Relaxed point defects in Pb2TeO5 (C2/c)

Each is one defect in a periodic cell, named by the atoms that it adds and removes. Nearby atoms may have rearranged, and its site needn't be the most stable one. Unless it was free, the lattice is the bulk crystal's, which may come from another functional.

Tl in place of one Pb atom (O40Pb15Te8Tl, charge +1), loosely relaxed in r2SCAN:
64
Lattice="4.2081 -5.7613 -6.2856 4.2081 5.7613 -6.2856 8.9161 0 6.2716" pbc="T T T"
O 7.512 0.779 -10.943
Pb 10.775 -0.063 -9.45
Te 6.392 0.006 -9.43
O 7.99 -0.677 -8.626
O 6.664 1.729 -8.61
O 5.352 -0.709 -7.811
O 9.215 2.288 -7.369
O 10.561 -1.183 -7.102
Pb 8.691 0.079 -6.369
Pb 6.332 -2.949 -6.253
Pb 12.811 -0.095 -6.295
Te 4.229 -0.049 -6.259
Pb 6.285 2.789 -6.245
O 10.87 1.163 -5.56
O 5.903 -5.156 -5.5
O 4.417 4.05 -5.504
O 12.314 -2.239 -5.414
O 4.407 -1.802 -5.363
O 5.816 0.58 -5.407
O 9.568 -2.171 -4.784
O 9.619 3.562 -4.822
O 8.469 -4.616 -3.955
O 15.071 -1.684 -3.984
O 13.712 0.686 -3.963
O 8.479 1.155 -3.941
O 7.015 3.488 -3.929
O 6.879 -2.37 -3.839
Te 8.636 -2.904 -3.152
Pb 10.686 0.059 -3.182
Pb 13.133 2.822 -3.164
Te 8.662 2.877 -3.156
Pb 13.188 -2.908 -3.146
Tl 4.097 -2.696 -3.118
Pb 6.589 -0.052 -3.114
Pb 4.214 2.884 -3.144
O 10.311 -3.479 -2.403
O 8.809 -1.17 -2.395
O 3.769 -0.618 -2.38
O 2.31 1.691 -2.353
O 10.315 2.272 -2.387
O 8.859 4.593 -2.358
O 1.088 -0.735 -1.579
O 7.712 -3.616 -1.526
O 7.656 2.164 -1.545
O 11.6 -0.744 -0.858
O 4.956 2.206 -0.868
O 12.995 -4.028 -0.812
O 6.414 -1.141 -0.806
O 12.973 1.669 -0.796
O 11.523 5.198 -0.79
Te 6.568 -2.869 -0.054
Pb 11.045 -2.892 -0.047
Pb 8.629 -0.058 0.015
Te 0.057 0.014 -0.009
Pb 4.489 0.037 0.014
Te 6.536 2.866 -0.01
Pb 11.101 2.959 -0.033
O 6.735 1.157 0.802
O 8.143 -2.263 0.852
O 12.025 0.675 1.518
O 10.832 -1.742 2.326
O 9.377 0.615 2.325
Te 11.006 -0.01 3.109
Pb 6.548 0.071 3.145

Tl in place of one Pb atom (O40Pb15Te8Tl, atomic moments summing to 0.9 μB), relaxed in r2SCAN:
64
Lattice="4.2081 -5.7613 -6.2856 4.2081 5.7613 -6.2856 8.9161 0 6.2716" pbc="T T T"
O 7.425 0.71 -10.991
Pb 10.788 -0.052 -9.45
Te 6.348 -0.002 -9.441
O 7.949 -0.663 -8.616
O 6.547 1.709 -8.626
O 5.288 -0.714 -7.857
O 9.188 2.23 -7.154
O 10.577 -1.18 -7.1
Pb 6.288 -2.96 -6.27
Pb 12.854 -0.071 -6.289
Te 4.215 -0.015 -6.291
Pb 8.696 0.04 -6.321
Pb 6.3 2.801 -6.287
O 5.872 -5.175 -5.491
O 12.37 -2.253 -5.463
O 4.392 -1.741 -5.474
O 5.823 0.61 -5.459
O 10.962 1.16 -5.491
O 4.408 4.024 -5.504
O 9.679 -2.178 -4.741
O 9.697 3.577 -4.746
O 15.048 -1.706 -3.981
O 13.654 0.648 -3.987
O 8.477 1.155 -3.954
O 7.04 3.501 -3.957
O 8.488 -4.614 -3.946
O 7.012 -2.304 -3.925
Pb 13.163 -2.918 -3.153
Pb 10.732 0.051 -3.153
Pb 13.161 2.825 -3.168
Te 8.664 2.87 -3.153
Te 8.673 -2.9 -3.144
Tl 4.206 -2.784 -3.092
Pb 6.584 -0.083 -3.146
Pb 4.198 2.907 -3.136
O 10.307 -3.509 -2.351
O 8.846 -1.174 -2.364
O 3.739 -0.573 -2.356
O 2.28 1.727 -2.362
O 8.861 4.582 -2.351
O 10.292 2.243 -2.349
O 7.661 -3.61 -1.552
O 1.067 -0.724 -1.587
O 7.626 2.157 -1.571
O 12.978 -4.052 -0.804
O 6.389 -1.174 -0.807
O 11.531 -0.66 -0.849
O 12.954 1.698 -0.825
O 4.949 2.229 -0.836
O 11.521 5.145 -0.827
Te 6.58 -2.887 -0.01
Pb 11.088 -2.84 0.012
Pb 8.648 -0.059 0.007
Te 0.028 -0.015 -0.007
Pb 4.489 0.039 -0.017
Te 6.558 2.868 -0.01
Pb 11.071 2.937 -0.024
O 8.18 -2.25 0.827
O 6.752 1.156 0.793
O 12.049 0.715 1.524
O 10.795 -1.691 2.295
O 9.384 0.651 2.311
Te 11.011 0.008 3.106
Pb 6.542 0.053 3.139
